Relaxed structures: Sr3Sc2O6

In Sr3Sc2O6, every Sc atom was replaced by Y or La. Each began in the structure of Sr3Sc2O6, and the atoms and the lattice relaxed within its symmetry.

Sr3Y2O6 (I4/mmm), unstable to distortion according to a learned potential, relaxed in PBEsol:
{"group": "I4/mmm", "cell": {"a": 4.268, "c": 20.222}, "sites": [["O", "4e", 0, 0, 0.2963], ["O", "8g", 0, 0.5, 0.079], ["Sr", "2a", 0, 0, 0], ["Sr", "4e", 0, 0, 0.1822], ["Y", "4e", 0, 0, 0.4001]]}

Sr3La2O6 (I4/mmm), unstable to distortion according to a learned potential, relaxed in PBEsol:
{"group": "I4/mmm", "cell": {"a": 4.466, "c": 20.813}, "sites": [["La", "4e", 0, 0, 0.4009], ["O", "4e", 0, 0, 0.292], ["O", "8g", 0, 0.5, 0.0749], ["Sr", "2a", 0, 0, 0], ["Sr", "4e", 0, 0, 0.1843]]}

Sr3Y2O6 (I4/mmm), held on the lattice of Sr3Sc2O6, relaxed in r2SCAN:
{"group": "I4/mmm", "cell": {"a": 4.057, "c": 20.067}, "sites": [["O", "4e", 0, 0, 0.2949], ["O", "8g", 0, 0.5, 0.0757], ["Sr", "2a", 0, 0, 0], ["Sr", "4e", 0, 0, 0.182], ["Y", "4e", 0, 0, 0.3993]]}

Sr3Y2O6 (I4/mmm), held on the lattice of Sr3Sc2O6, relaxed in PBEsol:
{"group": "I4/mmm", "cell": {"a": 4.035, "c": 19.906}, "sites": [["O", "4e", 0, 0, 0.2946], ["O", "8g", 0, 0.5, 0.0752], ["Sr", "2a", 0, 0, 0], ["Sr", "4e", 0, 0, 0.1818], ["Y", "4e", 0, 0, 0.3992]]}
